Relaxed structures: amorphous SiO2/HfO2 with an oxide layer of 50% Cs and 50% V

Each slab has the added oxide between SiO2 below and HfO2 above. Learned potentials melted, quenched and relaxed it. DFT then relaxed only its middle, for up to 12 steps.

A slab (Cs4Hf24O108Si24V4), relaxed in r2SCAN:
164
Lattice="10.5 0 0 0 10.5 0 0 0 30" pbc="T T F"
O 6.726 3.791 5.018
O 4.233 2.712 5.088
O 1.91 1.123 5.478
O 9.252 4.657 5.514
Si 5.255 3.833 5.703
O 4.84 5.424 5.682
O 0.233 6.815 5.831
O 0.331 9.541 5.853
Si 3.357 1.663 6.004
Si 7.985 3.82 6.046
O 4.16 0.255 6.232
O 8.543 8.26 6.307
O 8.288 2.269 6.365
Si 10.364 5.351 6.47
Si 10.164 8.204 6.466
Si 1.011 0.326 6.579
O 1.026 4.237 6.613
O 6.202 9.382 6.706
O 4.175 7.852 6.838
Si 4.406 6.244 7.048
Si 4.647 9.438 7.085
O 10.489 1.35 7.285
O 2.946 2.609 7.285
O 5.408 3.419 7.3
O 7.623 4.59 7.436
O 3.037 5.492 7.439
Si 7.622 9.087 7.36
Si 8.918 1.454 7.603
Si 2.288 4.052 7.614
O 8.337 10.475 7.697
O 1.908 10.267 7.803
O 9.9 5.67 8.002
O 10.433 8.205 8.081
Si 6.268 4.406 8.289
O 5.475 5.844 8.256
O 4.267 9.809 8.626
O 7.386 8.302 8.745
O 8.599 2.178 9
Si 10.288 6.881 9.008
Si 2.775 10.148 9.133
O 2.082 4.084 9.25
O 6.572 3.759 9.732
O 1.17 6.49 9.716
O 2.236 8.868 9.969
O 2.693 0.954 10.061
O 9.171 7.057 10.135
Si 7.924 3.001 10.203
Si 7.832 7.949 10.259
Si 1.889 5.224 10.406
O 9.082 4.021 10.652
O 0.41 2.053 10.76
O 6.738 7.202 11.239
O 3.123 5.757 11.318
Si 1.766 1.317 11.375
Si 10.377 3.405 11.432
O 8.124 9.101 11.419
O 0.884 4.622 11.538
O 7.572 2.171 11.612
Si 2.178 9.055 11.562
O 1.204 10.31 11.879
O 3.676 9.51 12.023
O 1.773 7.738 12.411
O 2.41 2.147 12.513
Si 7.234 8.169 12.526
Si 2.816 6.46 12.804
O 9.751 3.007 12.909
Si 8.277 2.363 13.051
O 6.035 9.134 13.118
Si 4.466 8.838 13.239
O 4.204 7.248 13.264
O 7.998 7.542 13.742
O 2.274 5.556 13.944
Cs 10.194 9.248 14.047
O 8.371 1.051 14.086
O 7.51 3.27 14.228
Cs 4.074 3.331 14.295
Cs 10.072 5.514 14.608
O 3.956 9.566 14.636
V 7.989 2.095 15.512
O 1.524 0.413 15.922
V 2.779 9.646 15.963
O 1.995 8.261 16.07
Cs 6.587 8.766 16.134
O 6.812 1.472 16.386
O 9.441 2.372 16.471
O 6.234 4.451 16.466
Hf 0.267 1.013 17.318
O 3.675 9.897 17.415
O 9.428 10.124 17.449
O 2.728 2.743 17.787
V 6.132 5.249 17.834
O 4.669 6.17 17.939
O 7.447 6.472 17.87
O 1.516 0.477 18.876
O 4.877 4.006 19.103
O 9.861 1.491 19.25
V 3.298 3.107 19.221
O 7.267 4.416 19.209
O 2.044 8.156 19.187
O 2.371 4.791 19.335
O 9.779 8.071 19.341
Hf 8.787 9.993 19.342
O 9.822 4.688 19.41
Hf 3.265 9.934 19.393
Hf 8.613 6.396 19.548
Hf 3.296 6.616 19.471
O 4.534 8.293 19.455
O 4.127 1.348 19.566
O 7.379 1.074 19.69
O 7.295 8.793 19.738
Hf 8.542 2.925 19.871
O 1.918 2.8 20.569
Hf 0.813 1.111 20.772
Hf 0.839 4.7 20.795
Hf 0.741 8.164 20.794
Hf 5.718 1.376 20.853
Hf 5.922 4.592 20.87
O 7.105 6.372 20.885
Hf 5.88 8.094 20.858
O 1.878 6.482 21.064
O 1.986 9.935 21.109
O 4.586 6.32 21.159
O 9.843 10.02 21.155
O 9.942 2.948 21.345
O 7.143 2.997 21.297
O 9.889 6.431 21.316
O 4.957 10.002 21.278
O 4.599 3.042 21.396
O 0.565 1.214 22.962
O 5.815 1.216 22.961
O 0.563 4.704 22.963
O 5.814 4.706 22.963
O 0.561 8.205 22.959
O 5.811 8.21 22.958
O 3.288 1.206 23.162
O 8.536 1.208 23.156
O 3.285 4.704 23.163
O 8.535 4.707 23.159
O 3.283 8.202 23.156
O 8.534 8.208 23.15
Hf 4.402 2.956 23.45
Hf 9.652 2.957 23.446
Hf 4.397 6.454 23.446
Hf 9.648 6.457 23.442
Hf 4.397 9.954 23.444
Hf 9.649 9.958 23.442
Hf 1.813 1.204 24.549
Hf 7.063 1.206 24.546
Hf 7.063 4.707 24.549
Hf 1.81 8.2 24.547
Hf 7.062 8.206 24.542
Hf 1.811 4.702 24.551
O 0.518 2.957 24.924
O 5.769 2.959 24.925
O 0.514 6.454 24.919
O 5.767 6.461 24.917
O 0.515 9.958 24.916
O 5.766 9.96 24.915
O 2.961 2.952 24.975
O 8.211 2.955 24.969
O 2.956 6.454 24.974
O 8.207 6.46 24.968
O 2.955 9.949 24.969
O 8.207 9.954 24.967

A slab (Cs4Hf24O108Si24V4), relaxed in r2SCAN:
164
Lattice="10.5 0 0 0 10.5 0 0 0 31" pbc="T T F"
O 2.177 1.953 5.372
O 4.917 3.121 5.633
O 10.025 1.533 5.79
O 7.594 2.522 5.886
O 1.139 9.95 5.891
O 7.888 10.375 6.019
Si 1.027 1.058 6.15
Si 3.613 2.255 6.144
O 4.228 0.771 6.318
Si 8.544 1.323 6.434
O 7.317 7.693 6.416
Si 6.32 3.353 6.47
O 6.665 4.953 6.478
O 0.892 7.412 6.63
O 9.104 5.886 6.751
O 3.289 8.769 6.769
Si 1.653 8.799 6.939
O 0.946 4.78 6.972
Si 7.343 9.203 7.019
Si 7.544 6.204 7.058
Si 0.102 6.146 7.28
Si 4.272 9.977 7.288
O 3.107 3.1 7.444
O 5.803 9.532 7.41
O 1.308 1.248 7.755
O 6.145 2.661 7.949
Si 2.081 4.221 7.98
O 8.712 1.345 8.079
O 3.034 5.487 8.335
O 8.376 9.32 8.299
O 1.35 9.315 8.48
O 7.179 6.339 8.637
O 3.615 0.023 8.673
Si 2.012 0.276 8.867
O 10.498 6.438 8.86
Si 8.544 0.18 9.203
O 5.118 4.388 9.347
O 1.436 3.799 9.413
Si 5.802 2.959 9.481
Si 4.045 5.512 9.588
O 4.82 6.893 9.795
Si 6.459 6.967 9.996
O 7.222 0.326 10.097
O 9.806 0.011 10.251
O 1.842 0.953 10.293
O 4.847 1.961 10.332
O 7.165 3.196 10.28
O 9.155 4.739 10.407
Si 10.036 6.088 10.36
O 6.649 8.491 10.439
Si 1.758 4.408 10.883
O 3.242 5.06 10.941
O 9.222 7.296 11.022
Si 7.748 4.432 11.115
O 6.841 5.801 11.12
O 0.823 5.67 11.273
Si 7.009 9.867 11.484
Si 1.858 1.555 11.771
Si 9.79 0.007 11.902
Si 4.874 1.504 11.898
O 1.621 3.166 11.904
O 5.644 0.083 12.128
O 8.282 0.39 12.296
O 3.321 1.247 12.406
O 0.545 0.905 12.499
Si 8.905 7.883 12.524
O 7.91 3.827 12.626
O 7.464 8.641 12.648
O 10.079 9.047 12.611
O 5.48 2.77 12.731
Cs 3.918 6.674 13.43
Si 6.582 3.647 13.58
O 8.942 6.737 13.63
O 6.296 5.143 14.091
Cs 10.333 3.63 14.775
O 6.8 2.796 14.966
Hf 7.588 6.486 15.131
O 4.11 3.541 15.38
Cs 6.659 10.261 15.352
O 1.83 6.306 15.472
Cs 0.65 9.636 15.641
O 5.723 7.125 15.883
O 8.406 8.099 16.117
V 5.47 3.226 16.156
O 8.617 5.508 16.404
O 9.159 1.258 16.739
O 5.199 1.788 17.145
V 1.732 6.1 17.08
O 5.847 4.536 17.211
O 0.892 4.617 17.322
O 3.567 5.905 17.502
V 5.197 6.928 17.532
O 0.569 7.331 17.527
Hf 9.024 7.123 17.709
O 4.614 8.39 17.864
O 7.005 6.748 18.14
V 9.205 1.077 18.349
O 10.372 10.285 18.504
O 7.476 0.185 18.698
O 7.672 2.853 18.702
Hf 6.074 1.717 18.938
O 10.128 2.389 19.013
Hf 7.032 4.74 19.023
O 9.11 5.471 19.183
Hf 0.542 4.097 19.323
Hf 3.678 4.586 19.335
O 2.284 3.218 19.406
O 1.898 5.816 19.404
O 5.213 6.071 19.425
O 5.36 3.477 19.612
O 8.963 8.211 19.566
O 2.114 8.529 19.904
O 5.614 8.724 20.25
Hf 7.505 9.459 20.435
Hf 0.43 9.648 20.398
O 5.28 0.734 20.495
Hf 3.753 9.564 20.557
O 9.08 0.312 20.732
O 2.045 0.418 20.662
Hf 9.079 6.491 21.023
O 7.228 5.102 21.09
Hf 2.016 6.761 21.14
O 0.184 4.935 21.225
Hf 5.591 6.864 21.235
O 3.642 5.089 21.276
O 0.206 7.688 21.379
O 7.461 7.643 21.535
O 3.76 7.74 21.598
O 0.237 2.328 22.144
O 7.262 2.339 22.115
O 3.744 2.347 22.201
O 0.301 10.278 22.415
O 3.816 10.309 22.414
O 7.166 10.278 22.358
Hf 1.987 1.345 22.561
Hf 9.007 1.312 22.575
Hf 5.491 1.369 22.578
O 1.979 5.771 22.997
O 5.481 5.771 22.991
O 8.994 5.767 22.995
Hf 0.251 4.234 23.195
Hf 3.751 4.237 23.194
Hf 7.256 4.235 23.193
O 2 3.248 23.692
O 9 3.244 23.701
O 5.501 3.251 23.69
O 1.984 8.342 23.673
O 5.49 8.343 23.661
O 8.984 8.338 23.676
Hf 0.23 9.44 24.221
Hf 3.731 9.443 24.21
Hf 7.232 9.442 24.222
O 1.99 0.278 24.375
O 5.489 0.278 24.378
O 8.991 0.274 24.393
Hf 1.987 6.674 24.802
Hf 5.488 6.679 24.797
Hf 8.99 6.67 24.803
O 0.241 5.419 24.94
O 3.74 5.423 24.934
O 7.241 5.425 24.931
O 0.236 7.86 25.522
O 3.743 7.865 25.513
O 7.23 7.863 25.522

A slab (Cs4Hf24O108Si24V4), relaxed in r2SCAN:
164
Lattice="10.5 0 0 0 10.5 0 0 0 30" pbc="T T F"
O 7.251 0.693 5.2
O 0.292 7.362 5.231
O 4.544 0.043 5.284
O 9.718 9.804 5.316
O 3.735 7.748 5.426
O 1.915 9.595 5.356
O 0.119 4.393 5.649
O 5.562 2.706 5.674
Si 5.759 1.071 5.838
Si 0.486 8.895 5.801
Si 3.477 9.357 5.806
Si 8.717 0.44 5.932
O 9.642 1.796 5.931
O 4.323 5.068 5.931
Si 0.344 5.976 6.128
Si 3.5 6.407 6.388
Si 5.507 4.121 6.546
Si 10.071 3.192 6.643
O 1.92 6.02 6.605
O 6.832 5.11 6.678
O 9.479 6.137 7.057
O 5.866 0.78 7.434
O 8.721 3.647 7.408
O 0.529 8.757 7.435
O 3.595 9.379 7.435
O 8.28 10.356 7.404
Si 8.234 5.179 7.545
O 4.152 6.838 7.815
O 6.113 8.684 7.82
O 0.654 3.058 7.859
O 5.189 3.599 8.054
Si 6.819 10.139 8.087
Si 4.563 8.34 8.239
O 0.574 0.648 8.431
Si 0.458 9.596 8.807
O 7.83 5.578 9.043
Si 0.61 2.092 9.136
O 7.131 2.894 9.621
Si 5.543 3.24 9.584
O 9.604 9.227 9.617
O 6.953 10.405 9.676
O 9.783 2.588 9.849
O 4.407 8.27 9.832
O 1.625 9.135 9.824
Cs 1.913 5.811 10.015
O 4.767 1.96 10.155
O 1.826 2.194 10.185
O 5.138 4.527 10.524
Si 8.398 2.81 10.608
Si 8.142 5.762 10.624
O 9.35 6.84 10.683
Si 9.345 8.435 11.027
Si 7.356 0.128 11.249
O 8.492 4.305 11.286
O 4.028 10.379 11.251
O 6.991 6.54 11.386
Si 4.194 8.811 11.357
O 8.322 1.445 11.483
Si 1.486 9.216 11.466
Si 4.75 1.38 11.721
O 8.103 9.237 11.686
Si 1.84 1.723 11.764
O 1.221 0.243 11.903
O 2.734 8.332 11.96
O 0.147 8.494 11.972
Si 4.813 4.309 12.137
O 6.109 0.502 12.166
O 3.197 4.55 12.307
O 5.234 8.108 12.341
O 3.276 1.778 12.459
O 5.401 2.852 12.482
O 0.876 2.759 12.558
Si 6.224 6.904 12.768
O 5.446 5.486 13.059
V 1.82 4.091 13.381
O 0.825 5.327 13.487
O 7.08 7.285 14.046
Cs 9.065 1.91 14.812
O 2.297 3.526 14.915
O 8.555 9.687 15.037
O 5.871 9.628 15.166
V 7.233 8.729 15.325
Cs 3.354 0.229 15.827
Cs 5.543 5.633 16.182
O 2.055 5.557 16.323
V 2.08 3.791 16.84
O 7.264 8.032 16.947
O 0.649 2.893 16.959
O 3.555 2.967 17.04
O 3.502 7.95 16.969
O 0.656 8.039 16.962
V 2.036 7.122 17.081
O 2.025 4.238 18.607
O 5.645 4.15 18.83
O 8.997 4.144 18.837
O 2.032 6.776 18.793
O 5.521 9.421 18.794
O 9.081 9.431 18.782
O 5.61 1.677 18.895
O 9.01 1.676 18.868
O 5.521 6.896 18.895
O 9.092 6.924 18.918
O 2.084 9.318 18.934
O 2.087 1.708 19.007
Hf 7.325 8.206 18.982
Hf 0.218 2.882 19.136
Hf 3.915 2.872 19.176
Hf 0.195 8.285 19.156
Hf 3.917 8.277 19.197
Hf 7.323 2.981 19.329
Hf 2.067 0.264 20.407
Hf 5.591 0.269 20.379
Hf 9.038 0.278 20.364
Hf 5.58 5.564 20.377
Hf 9.055 5.564 20.367
O 0.358 4.382 20.546
O 3.763 4.395 20.534
Hf 2.046 5.515 20.45
O 7.314 9.653 20.544
O 0.277 9.677 20.646
O 7.316 4.4 20.73
O 3.853 9.671 20.682
O 0.261 1.693 20.818
O 3.871 1.684 20.847
O 0.377 6.94 20.808
O 3.751 6.938 20.811
O 7.302 6.919 20.778
O 7.32 1.682 20.873
O 2.067 0.538 22.51
O 5.564 0.535 22.512
O 9.063 0.538 22.509
O 2.066 5.788 22.513
O 5.565 5.786 22.511
O 9.063 5.788 22.514
O 2.066 3.065 22.706
O 5.564 3.062 22.706
O 9.064 3.064 22.705
O 2.064 8.313 22.704
O 5.564 8.31 22.706
O 9.064 8.312 22.705
Hf 3.814 1.947 22.997
Hf 7.314 1.947 22.996
Hf 0.314 1.95 22.993
Hf 0.313 7.198 22.997
Hf 3.813 7.197 22.994
Hf 7.313 7.197 22.997
Hf 2.066 4.533 24.097
Hf 5.565 4.532 24.095
Hf 9.065 4.533 24.096
Hf 2.065 9.783 24.093
Hf 5.565 9.781 24.095
Hf 9.065 9.783 24.093
O 0.314 0.576 24.462
O 3.814 0.574 24.469
O 7.315 0.574 24.468
O 0.314 3.385 24.521
O 3.815 3.383 24.524
O 7.315 3.383 24.522
O 0.314 5.826 24.47
O 3.815 5.824 24.468
O 7.312 5.824 24.469
O 0.314 8.636 24.521
O 3.813 8.633 24.519
O 7.315 8.633 24.522

A slab (Cs4Hf24O108Si24V4), relaxed in r2SCAN:
164
Lattice="10.5 0 0 0 10.5 0 0 0 30" pbc="T T F"
O 6.674 5.241 5.112
O 9.338 4.465 5.252
O 8.583 6.984 5.341
O 5.724 2.921 5.356
O 5.652 0.36 5.485
O 0.932 2.723 5.628
O 3.814 4.537 5.567
O 0.122 8.522 5.583
O 7.84 9.416 5.58
Si 8.158 5.497 5.741
O 5.369 8.294 5.732
O 1.144 0.239 5.826
Si 5.435 4.437 5.811
O 3.397 1.702 5.919
O 3.029 6.829 5.948
Si 9.041 8.372 5.998
Si 5.002 1.686 6.102
Si 6.322 9.556 6.146
Si 0.051 3.935 6.206
Si 1.845 1.586 6.329
O 1.177 5.092 6.428
Si 1.333 9.261 6.43
Si 2.759 5.348 6.53
O 2.973 9.179 6.473
Si 4.019 7.942 6.564
O 5.596 4.886 7.373
O 8.157 5.403 7.369
O 5.412 1.902 7.647
O 9.838 3.473 7.601
O 8.956 8.503 7.62
O 6.14 9.698 7.764
O 1.737 1.59 7.949
O 4.577 7.365 8
O 0.969 8.95 7.987
O 3.217 5.222 8.112
Si 8.679 4.283 8.419
Si 4.744 5.787 8.426
Si 9.995 9.21 8.632
O 9.903 0.354 8.682
O 7.448 3.324 8.877
Si 6.157 2.341 9.008
Si 0.745 1.17 9.149
Si 5.992 10.021 9.329
O 6.737 0.949 9.642
O 9.379 5.034 9.666
O 5.523 5.711 9.835
O 4.941 2.964 9.887
O 0.458 2.519 9.986
O 4.519 10.233 10.047
O 9.736 8.558 10.058
O 6.662 8.769 10.098
O 1.468 0.149 10.192
Si 9.337 5.189 11.287
Si 6.142 5.473 11.347
Si 4.277 3.086 11.383
O 2.64 3.343 11.383
Si 1.032 2.926 11.451
O 7.703 4.977 11.541
Si 4.375 0.016 11.667
Si 9.65 8.299 11.658
Si 6.623 8.49 11.695
O 9.81 6.67 11.79
Si 1.374 10.489 11.806
O 10.459 4.104 11.893
O 4.585 1.604 12.029
O 5.14 4.35 11.993
O 6.103 6.975 12.017
O 8.156 8.731 12.184
O 0.333 9.297 12.234
O 2.904 10.099 12.237
O 0.958 1.513 12.336
O 5.572 9.59 12.34
Cs 7.812 1.506 13.478
O 3.972 3.93 14.542
O 8.768 4.057 14.526
O 9.263 7.753 14.646
O 9.791 10.36 14.883
Cs 6.171 7.048 15.442
Cs 1.105 6.054 15.65
V 9.247 9.027 15.686
O 6.139 1.031 15.807
Cs 1.292 1.611 15.9
O 6.421 4.022 15.927
V 4.6 3.937 16.04
V 8.223 4.006 16.066
O 7.602 9.341 16.417
O 8.933 2.571 16.725
O 4.012 5.424 16.748
O 3.93 2.536 16.79
O 8.865 5.468 16.78
O 4.872 9.416 16.867
V 6.243 10.456 16.977
O 10.167 8.683 17.159
O 7.734 0.483 18.371
O 2.701 0.449 18.533
O 5.269 0.647 18.534
O 2.602 7.526 18.502
O 10.317 0.603 18.634
O 7.761 3.945 18.603
O 2.574 4.025 18.6
O 5.087 3.992 18.697
O 10.323 3.963 18.664
O 5.201 7.424 18.661
O 8.185 7.476 18.701
Hf 9.055 2.279 18.844
Hf 3.873 9.199 18.817
Hf 9.043 9.371 18.768
Hf 3.795 2.3 18.853
Hf 8.932 5.571 18.86
Hf 3.859 5.724 18.865
Hf 1.265 0.502 20.067
Hf 1.228 4.002 20.101
Hf 6.426 3.959 20.149
Hf 6.571 7.482 20.122
Hf 6.487 0.526 20.161
Hf 1.397 7.512 20.202
O 2.332 2.233 20.322
O 10.371 5.963 20.343
O 10.357 9.085 20.334
O 7.604 9.309 20.312
O 7.634 2.189 20.354
O 7.585 5.691 20.393
O 2.414 5.77 20.404
O 2.414 9.261 20.391
O 5.066 9.296 20.496
O 5.056 2.208 20.57
O 10.327 2.267 20.578
O 5.086 5.736 20.583
O 0.962 0.503 22.23
O 6.211 0.495 22.226
O 0.956 4.012 22.227
O 6.205 3.998 22.221
O 0.964 7.517 22.238
O 6.212 7.493 22.229
O 3.681 0.501 22.423
O 8.931 0.502 22.426
O 3.676 4.001 22.414
O 8.928 4.007 22.421
O 3.682 7.504 22.426
O 8.934 7.506 22.433
Hf 4.792 2.252 22.703
Hf 10.041 2.256 22.707
Hf 4.796 5.75 22.704
Hf 10.046 5.756 22.717
Hf 4.797 9.252 22.709
Hf 10.05 9.256 22.721
Hf 2.208 0.505 23.815
Hf 7.457 0.499 23.814
Hf 2.208 4.005 23.811
Hf 7.454 4 23.809
Hf 2.214 7.506 23.821
Hf 7.459 7.499 23.817
O 0.907 2.264 24.181
O 3.351 2.255 24.233
O 6.157 2.251 24.18
O 8.599 2.253 24.232
O 6.161 5.744 24.183
O 8.603 5.749 24.242
O 0.915 5.76 24.191
O 3.358 5.751 24.232
O 6.162 9.248 24.187
O 0.913 9.264 24.201
O 3.357 9.256 24.238
O 8.603 9.253 24.244

A slab (Cs4Hf24O108Si24V4), relaxed in r2SCAN:
164
Lattice="10.5 0 0 0 10.5 0 0 0 30" pbc="T T F"
O 9.456 5.36 5.164
O 6.75 5.894 5.185
O 4.896 7.964 5.16
O 4.37 0.25 5.46
O 1.628 4.806 5.546
O 0.571 7.324 5.46
O 4.18 5.397 5.618
O 2.514 9.02 5.561
Si 5.356 6.507 5.779
O 6.089 2.103 5.927
O 3.513 2.834 5.905
Si 0.357 5.767 5.899
Si 4.083 9.208 5.884
O 0.042 10.028 5.914
Si 8.049 5.33 5.99
Si 1.043 8.726 6.121
Si 3.06 4.377 6.219
Si 4.574 1.642 6.278
O 7.927 3.803 6.499
O 8.487 1.21 6.696
Si 7.349 2.369 6.907
Si 9.803 0.37 7.118
O 8.207 6.273 7.311
O 5.62 6.753 7.361
O 0.142 5.611 7.52
O 4.476 9.098 7.465
O 1.114 8.47 7.713
O 0.369 1.413 7.823
O 2.906 4.525 7.842
O 4.504 1.344 7.883
O 9.441 9.755 8.247
Si 4.758 7.742 8.299
O 6.78 2.412 8.443
Si 9.351 6.058 8.425
O 3.315 7.041 8.465
Si 0.017 8.71 8.871
Si 2.885 5.64 9.043
O 8.699 4.675 9.182
Si 3.871 1.477 9.327
O 9.608 7.387 9.273
Si 0.832 1.645 9.367
O 2.32 1.022 9.467
Si 7.49 3.578 9.523
O 3.893 3.051 9.599
O 1.418 5.636 9.743
O 5.463 8.019 9.661
O 0.781 3.152 9.968
O 6.207 4.461 9.975
O 0.92 8.886 10.213
O 10.29 0.864 10.348
O 3.85 5.389 10.36
Si 4.728 4.069 10.495
O 4.73 0.875 10.575
O 7.958 2.712 10.801
Si 0.855 4.533 10.771
O 10.041 5.231 11.528
Cs 7.165 7.194 11.451
Si 1.056 8.746 11.813
O 4.857 3.265 11.915
Si 10.292 0.706 11.951
Si 4.984 1.618 11.993
O 1.699 4.638 12.213
Si 7.786 2.376 12.394
O 1.008 7.275 12.429
O 2.376 9.508 12.403
O 10.281 9.625 12.381
O 1.2 1.35 12.491
O 6.47 1.35 12.554
O 9.043 1.341 12.703
Si 0.573 5.743 12.736
O 3.864 1.115 13.062
Si 2.396 0.454 13.153
O 7.783 3.524 13.444
O 0.108 5.652 14.257
O 1.972 0.386 14.715
Cs 5.508 3.528 15.053
O 8.261 6.902 15.099
Cs 10.06 2.75 15.265
Cs 8.564 9.777 15.443
V 9.681 6.356 15.661
O 1.954 4.081 15.797
O 3.913 5.893 16.301
O 2.926 8.831 16.258
V 2.197 10.326 16.386
O 10.416 7.572 16.612
O 5.805 9.432 16.67
Hf 4.77 7.668 16.84
V 2.817 4.709 16.996
O 9.57 5.251 16.986
O 0.637 0.039 17.195
O 3.197 0.886 17.182
O 6.468 1.425 17.436
O 6.382 6.793 17.534
O 3.638 3.442 17.777
V 6.068 10.389 18.093
O 1.835 5.587 18.239
O 9.073 1.974 18.346
Hf 10.393 6.471 18.489
O 4.13 8.053 18.553
Hf 0.21 1.059 18.899
Hf 7.268 2.605 18.943
Hf 3.48 1.799 19.14
O 1.453 2.689 19.07
O 7.835 4.527 19.05
O 7.396 9.902 19.066
O 4.816 0.224 19.17
O 8.69 7.364 19.155
O 1.244 7.878 19.218
Hf 6.785 6.33 19.39
O 4.854 5.756 19.544
O 5.242 2.884 19.619
Hf 3.035 6.809 19.596
O 2.06 0.265 19.782
O 10.309 5.137 20.146
O 10.012 10.212 20.181
Hf 8.485 8.808 20.563
Hf 1.337 3.796 20.726
O 7.533 2.465 20.844
O 2.855 5.146 20.829
Hf 1.322 9.174 20.799
Hf 4.748 4.31 20.956
O 6.86 7.693 21
O 3.156 2.635 21.096
Hf 8.581 4.254 21.057
O 10.159 2.779 21.224
O 6.673 4.95 21.188
O 2.981 7.987 21.169
O 10.171 7.945 21.267
O 1.428 0.784 22.776
O 4.938 0.784 22.778
O 8.429 0.782 22.781
O 1.428 6.034 22.777
O 4.935 6.035 22.779
O 8.429 6.031 22.78
O 1.428 3.307 22.969
O 4.93 3.309 22.971
O 8.427 3.307 22.977
O 1.43 8.559 22.969
O 4.932 8.559 22.972
O 8.431 8.558 22.974
Hf 3.18 2.195 23.26
Hf 6.679 2.192 23.266
Hf 10.178 2.192 23.263
Hf 3.181 7.445 23.26
Hf 6.681 7.442 23.264
Hf 10.179 7.443 23.262
Hf 1.429 4.779 24.358
Hf 4.93 4.778 24.361
Hf 8.429 4.778 24.364
Hf 1.432 10.028 24.359
Hf 4.934 10.028 24.361
Hf 8.432 10.027 24.363
O 3.181 0.821 24.729
O 6.68 0.819 24.739
O 10.18 0.82 24.736
O 3.179 6.071 24.73
O 6.679 6.069 24.738
O 10.178 6.07 24.735
O 3.178 3.631 24.784
O 6.677 3.628 24.791
O 10.18 3.63 24.788
O 3.181 8.881 24.786
O 6.681 8.877 24.79
O 10.183 8.88 24.787

A slab (Cs4Hf24O108Si24V4), relaxed in r2SCAN:
164
Lattice="10.5 0 0 0 10.5 0 0 0 30" pbc="T T F"
O 3.771 7.743 5.198
O 9.585 5.311 5.301
O 9.465 2.635 5.424
O 9.933 0.17 5.476
O 1.26 6.575 5.475
O 5.697 9.625 5.479
O 1.648 9.165 5.576
O 7.476 1.032 5.839
Si 2.315 7.725 5.894
O 9.752 8.157 5.855
Si 10.224 6.617 6.04
O 6.062 6.858 5.969
Si 5.131 8.196 5.985
Si 9.016 1.282 6.192
O 4.958 1.707 6.175
Si 9.757 3.975 6.23
Si 0.182 9.459 6.192
Si 6.038 0.501 6.301
O 5.662 4.224 6.543
O 0.708 3.971 6.947
Si 4.71 3.021 7.113
O 3.136 3.356 7.141
Si 5.891 5.716 7.143
O 8.655 4.036 7.418
O 2.402 7.455 7.504
O 9.818 6.382 7.611
O 4.741 8.423 7.556
O 9.345 1.273 7.813
O 0.458 9.829 7.768
O 6.136 0.165 7.861
Si 1.774 3.389 8.012
O 4.539 5.926 8.035
O 7.151 5.95 8.132
Si 8.667 5.42 8.252
Si 3.788 7.325 8.311
O 1.317 1.88 8.443
Si 0.189 0.711 8.602
O 5.104 2.772 8.658
O 1.759 4.28 9.385
Si 5.973 10.342 9.429
O 9.139 4.962 9.712
O 3.545 7.66 9.848
O 6.889 9.057 9.845
O 4.441 10.119 9.886
Si 5.759 2.644 10.099
O 0.059 0.531 10.196
O 6.495 1.204 10.224
O 6.677 3.947 10.44
O 8.899 7.36 10.554
Si 3.612 9.01 10.802
Si 7.419 7.977 10.918
O 2.057 9.539 10.938
Si 1.569 4.615 10.959
Si 9.382 5.877 11.009
O 6.421 6.664 11.003
O 4.539 2.708 11.169
O 0.482 5.803 11.293
O 3.073 4.985 11.517
Si 6.699 5.157 11.536
Si 0.869 10.461 11.504
O 1.046 3.412 11.908
O 8.267 5.255 12.101
Si 4.1 3.893 12.174
O 4.264 8.72 12.187
O 7.694 8.699 12.328
O 10.231 9.681 12.323
O 1.527 1.039 12.565
O 5.497 4.691 12.596
Si 1.677 2.549 13.154
Si 9.04 9.045 13.225
O 3.25 3.097 13.306
Cs 5.671 0.101 13.611
O 9.8 7.558 13.575
Cs 2.639 7.179 13.817
O 8.546 9.851 14.462
O 1.011 2.792 14.601
Cs 7.494 3.564 14.957
V 9.387 6.647 15.008
O 7.689 6.658 15.048
O 10.147 5.103 15.198
O 4.943 5.748 15.951
O 5.433 1.569 16.126
O 5.006 8.489 16.095
O 2.371 9.191 16.075
O 3.271 3.443 16.243
Hf 1.094 3.896 16.35
O 9.887 7.487 16.38
Cs 10.228 0.014 16.534
Hf 6.576 7.373 16.756
V 4.016 4.788 16.941
O 2.305 5.534 16.87
V 3.594 8.842 17.065
O 5.724 3.898 17.549
O 7.658 5.746 17.457
V 5.536 2.16 17.618
O 0.657 2.592 17.749
O 0.134 5.152 17.981
O 7.864 8.353 18.044
O 4.031 10.18 18.053
Hf 9.331 6.623 18.207
O 3.084 7.606 18.256
O 6.96 1.572 18.352
O 5.605 7.017 18.442
O 4.132 2.09 18.798
O 3.874 5.011 18.825
Hf 1.84 5.845 18.905
O 0.472 7.479 19.194
O 0.752 0.223 19.332
Hf 6.614 5.3 19.264
O 8.16 4.01 19.387
Hf 0.666 2.15 19.733
O 1.822 3.977 19.912
Hf 4.125 0.239 19.98
O 8.299 6.562 19.985
Hf 4.188 7.629 20.063
Hf 7.458 8.399 20.128
Hf 7.473 2.426 20.196
O 5.532 9.209 20.183
Hf 3.776 3.397 20.301
O 5.77 3.834 20.372
Hf 0.664 9.083 20.38
O 2.797 9.256 20.429
O 9.163 9.245 20.521
O 9.346 1.725 20.598
O 2.559 1.584 20.677
O 2.557 6.535 20.705
O 5.739 1.272 20.76
O 5.838 6.602 20.771
O 0.58 2.664 22.317
O 4.086 2.663 22.311
O 7.584 2.664 22.314
O 0.585 7.914 22.327
O 4.087 7.915 22.327
O 7.588 7.918 22.328
O 0.584 0.137 22.514
O 4.085 0.135 22.513
O 7.585 0.136 22.521
O 0.586 5.389 22.515
O 4.086 5.389 22.51
O 7.585 5.391 22.515
Hf 2.335 1.253 22.797
Hf 5.835 1.251 22.799
Hf 9.334 1.254 22.803
Hf 2.336 6.506 22.808
Hf 5.835 6.506 22.807
Hf 9.336 6.507 22.809
Hf 0.585 3.917 23.901
Hf 4.085 3.916 23.895
Hf 7.583 3.916 23.899
Hf 0.585 9.171 23.91
Hf 4.084 9.17 23.91
Hf 7.585 9.168 23.914
O 2.336 2.624 24.266
O 5.834 2.622 24.268
O 9.331 2.624 24.274
O 2.337 5.064 24.328
O 5.833 5.063 24.328
O 9.335 5.064 24.329
O 2.335 7.876 24.281
O 5.836 7.874 24.283
O 9.338 7.876 24.284
O 2.335 10.32 24.331
O 5.831 10.317 24.335
O 9.336 10.319 24.335
